Relaxed surfaces of Mo3S4 (R-3)

Miller indices refer to the conventional cell with roughly a = 9.2 Å, c = 10.9 Å. A slab's termination, or an adsorbate's site, needn't be the most stable one. Unless it was free, the lattice is the bulk crystal's, which may come from another functional.

A (10-11) slab with C added as an adsorbate (1 C, 12 Mo and 16 S atoms), relaxed in r2SCAN with the first 14 atoms held:
29
Lattice="6.4664 0 0 -0.1397 6.4648 0 0 0 25.8143" pbc="T T F"
S 4.623 2.294 6.045
S 1.338 1.216 6.632
Mo 2.535 3.297 6.758
S 3.735 5.382 6.959
S 0.6 4.484 7.647
Mo 3.433 1.133 7.804
Mo 4.838 3.559 8.127
Mo 1.17 2.375 8.764
Mo 2.582 4.818 9.058
S 5.422 1.434 9.163
S 2.312 0.573 9.924
S 4.701 4.789 10.205
Mo 3.55 2.638 10.251
S 1.358 3.67 10.805
S 4.354 2.187 12.521
S 1.087 1.168 13.119
Mo 2.231 3.278 13.075
S 3.402 5.318 13.609
S 0.346 4.436 14.084
Mo 3.15 1.135 14.355
Mo 4.554 3.435 14.614
Mo 0.992 2.333 15.237
Mo 2.231 4.631 15.641
S 5.198 1.219 15.695
S 2.004 0.501 16.497
C 5.112 3.989 16.564
Mo 3.381 2.426 16.727
S 0.319 3.684 17.211
S 3.87 4.666 17.555

A (10-11) slab with C added as an adsorbate (1 C, 12 Mo and 16 S atoms), relaxed in r2SCAN with the first 14 atoms held:
29
Lattice="6.4664 0 0 -0.1397 6.4648 0 0 0 25.8143" pbc="T T F"
S 4.623 2.294 6.045
S 1.338 1.216 6.632
Mo 2.535 3.297 6.758
S 3.735 5.382 6.959
S 0.6 4.484 7.647
Mo 3.433 1.133 7.804
Mo 4.838 3.559 8.127
Mo 1.17 2.375 8.764
Mo 2.582 4.818 9.058
S 5.422 1.434 9.163
S 2.312 0.573 9.924
S 4.701 4.789 10.205
Mo 3.55 2.638 10.251
S 1.358 3.67 10.805
S 4.368 2.129 12.49
Mo 2.215 3.235 13.174
S 1.051 1.154 13.298
S 3.517 5.292 13.416
S 0.407 4.406 14.144
Mo 3.177 1.085 14.353
Mo 4.618 3.468 14.449
Mo 0.788 2.356 15.446
S 5.237 0.834 15.535
Mo 2.404 4.511 15.541
C 5.41 3.066 16.35
S 2.049 0.345 16.466
Mo 3.514 2.295 16.629
S 4.645 4.606 16.744
S 1.595 3.343 17.541

A (10-11) slab (12 Mo and 16 S atoms), relaxed in r2SCAN with the first 14 atoms held:
28
Lattice="6.4664 0 0 -0.1397 6.4648 0 0 0 25.8143" pbc="T T F"
S 4.623 2.294 6.045
S 1.338 1.216 6.632
Mo 2.535 3.297 6.758
S 3.735 5.382 6.959
S 0.6 4.484 7.647
Mo 3.433 1.133 7.804
Mo 4.838 3.559 8.127
Mo 1.17 2.375 8.764
Mo 2.582 4.818 9.058
S 5.422 1.434 9.163
S 2.312 0.573 9.924
S 4.701 4.789 10.205
Mo 3.55 2.638 10.251
S 1.358 3.67 10.805
S 4.415 2.224 12.509
S 1.088 1.109 13.106
Mo 2.225 3.258 13.06
S 3.459 5.32 13.395
S 0.357 4.467 14.158
Mo 3.201 1.073 14.258
Mo 4.604 3.519 14.554
Mo 0.959 2.341 15.191
Mo 2.35 4.773 15.518
S 5.19 1.412 15.668
S 2.062 0.519 16.36
Mo 3.259 2.601 16.567
S 4.442 4.683 16.694
S 1.173 3.606 17.277

A (10-11) slab with O added as an adsorbate (12 Mo, 1 O and 16 S atoms), relaxed in r2SCAN with the first 14 atoms held:
29
Lattice="6.4664 0 0 -0.1397 6.4648 0 0 0 25.8143" pbc="T T F"
S 4.623 2.294 6.045
S 1.338 1.216 6.632
Mo 2.535 3.297 6.758
S 3.735 5.382 6.959
S 0.6 4.484 7.647
Mo 3.433 1.133 7.804
Mo 4.838 3.559 8.127
Mo 1.17 2.375 8.764
Mo 2.582 4.818 9.058
S 5.422 1.434 9.163
S 2.312 0.573 9.924
S 4.701 4.789 10.205
Mo 3.55 2.638 10.251
S 1.358 3.67 10.805
S 4.364 2.186 12.514
S 1.067 1.107 13.071
Mo 2.21 3.227 13.072
S 3.469 5.258 13.408
S 0.342 4.362 14.168
Mo 3.162 1.008 14.267
Mo 4.588 3.42 14.609
Mo 1.023 2.247 15.232
S 5.253 1.222 15.521
Mo 2.379 4.63 15.508
S 2.14 0.448 16.445
S 4.437 4.557 16.741
Mo 3.735 2.278 17.071
S 1.499 3.337 17.336
O 4.63 1.928 18.449
